Relaxed structures from a DFT study of interstitial H next to interstitial H in ZrO2 (P21/c)

They can include metastable forms, forms that only their symmetry keeps from distorting, and reference structures, such as a clean host or a free molecule. Many lattices were held, and may come from another functional. Learned potentials proposed many of the starting structures, and made any amorphous part.

A supercell with the defect (2 H, 96 O and 48 Zr atoms, charge -1, net moment 1 μB), relaxed in HSE06:
146
Lattice="-4.2917 -10.4497 -5.2508 4.2917 -10.4497 5.2508 -11.1685 5.2249 5.2802" pbc="T T T"
Zr -3.39 -10.233 -3.709
O -4.951 -9.096 -2.719
O -4.474 -11.792 -2.517
O -4.499 -6.56 -2.491
O -2.622 -14.78 -1.836
O -7.804 -9.6 -1.793
O -2.611 -9.558 -1.828
O -2.62 -4.33 -1.82
Zr -6.054 -10.64 -1.473
Zr -6.07 -5.446 -1.518
Zr -3.813 -13.278 -1.099
Zr -8.977 -8.063 -1.078
Zr -3.794 -8.048 -1.093
O -2.108 -17.395 -0.779
O -2.071 -12.186 -0.804
O -7.254 -6.96 -0.787
O -12.405 -6.928 -0.778
O -2.087 -6.94 -0.788
O -0.232 -19.624 -0.1
O -5.374 -14.432 -0.124
O -0.216 -14.404 -0.124
O -10.545 -9.174 -0.109
O -0.229 -9.184 -0.128
O -5.316 -9.142 -0.107
O -10.54 -3.95 -0.114
O -5.376 -3.952 -0.126
O -0.222 -3.94 -0.128
O -4.803 -11.773 0.109
O -10.075 -6.491 0.143
O -4.926 -6.486 0.126
H -6.894 -10.866 0.234
O -3.028 -13.977 0.792
O -8.219 -8.733 0.828
O -3.021 -8.739 0.802
O -13.355 -3.522 0.831
O -8.211 -3.51 0.787
O -3.048 -3.492 0.804
Zr -1.349 -18.061 1.121
Zr -1.334 -12.843 1.097
Zr -6.534 -12.735 1.057
Zr -11.639 -7.613 1.122
Zr -6.491 -7.621 1.119
Zr -1.318 -7.626 1.099
Zr -11.65 -2.394 1.145
Zr -6.499 -2.387 1.103
Zr -1.327 -2.366 1.087
Zr 0.911 -15.452 1.531
Zr -4.264 -15.431 1.526
Zr -4.248 -10.23 1.521
Zr 0.912 -10.225 1.53
Zr -9.383 -5.002 1.549
Zr -4.226 -5.013 1.522
Zr 0.907 -4.992 1.526
Zr -4.244 0.2 1.542
Zr -9.402 -10.238 1.565
O -2.542 -16.564 1.846
O -2.529 -11.349 1.834
O -7.687 -6.133 1.85
O -2.514 -6.133 1.813
O -7.707 -0.903 1.849
O -2.509 -0.857 1.805
O -12.834 -6.12 1.856
O -7.871 -11.533 2.05
O -5.814 -14.282 2.494
O -0.655 -14.332 2.504
O -10.962 -9.112 2.524
O -5.832 -9.118 2.511
O -0.656 -9.114 2.514
O -10.96 -3.891 2.528
O -5.861 -3.909 2.475
O -0.672 -3.869 2.502
O -5.812 1.347 2.519
O -5.39 -11.753 2.729
O -5.336 -6.588 2.747
O -5.384 -1.361 2.746
O -5.363 -17.008 2.766
O -10.553 -11.792 2.801
O -0.202 -11.796 2.752
O -10.504 -6.572 2.773
O -0.192 -6.579 2.754
O -10.509 -1.345 2.774
O -8.623 -14.752 3.427
O -3.493 -14.775 3.426
O -3.488 -9.562 3.419
O 1.67 -9.561 3.439
O -8.626 -9.534 3.443
O -3.459 -4.387 3.392
O -8.628 -4.316 3.434
O -8.633 0.9 3.436
H -2.513 -2.908 3.641
Zr -6.923 -15.88 3.735
Zr -1.771 -10.672 3.727
Zr -1.765 -5.486 3.729
Zr -6.883 -5.441 3.748
Zr -6.92 -0.226 3.744
Zr -12.091 -10.669 3.764
Zr -6.947 -10.692 3.766
Zr -12.069 -5.451 3.751
Zr -12.069 -0.216 3.763
Zr -4.693 -13.277 4.146
O -2.767 -2.103 4.135
Zr -9.833 -13.278 4.196
Zr 0.479 -13.282 4.153
Zr -9.818 -8.052 4.18
Zr -4.683 -8.07 4.161
Zr 0.476 -8.067 4.169
Zr -4.847 -2.957 4.182
Zr -9.818 -2.839 4.18
Zr -9.822 2.396 4.169
O 2.198 -12.169 4.446
O -2.977 -12.16 4.459
O -2.955 -6.977 4.463
O -8.107 -6.946 4.49
O -8.118 -1.711 4.485
O -8.159 -12.131 4.578
O -1.092 -9.193 5.14
O -6.243 -9.187 5.155
O -6.434 -3.96 5.242
O -10.952 -11.717 5.425
O -5.791 -11.727 5.386
O -0.635 -11.724 5.373
O -10.928 -6.49 5.407
O -5.766 -6.515 5.397
O -0.635 -6.511 5.391
O -10.937 -1.253 5.401
O -5.793 -1.259 5.399
O -10.93 3.968 5.387
O -3.943 -3.492 6.01
O -9.06 -8.734 6.08
O -3.91 -8.742 6.06
O 1.226 -8.723 6.073
O -9.11 -3.47 6.101
O -9.064 1.728 6.065
Zr -7.349 -7.605 6.373
Zr -2.202 -7.62 6.369
Zr -7.36 -2.382 6.399
Zr -5.11 -10.228 6.796
Zr -5.114 -4.992 6.79
O -8.556 -11.352 7.142
O -8.544 -6.107 7.113
O -3.395 -6.109 7.088
O -8.571 -0.879 7.118
O -6.672 -9.104 7.779
O -6.675 -3.877 7.82
O -6.213 -6.562 8.018
Zr -7.776 -5.434 9.006
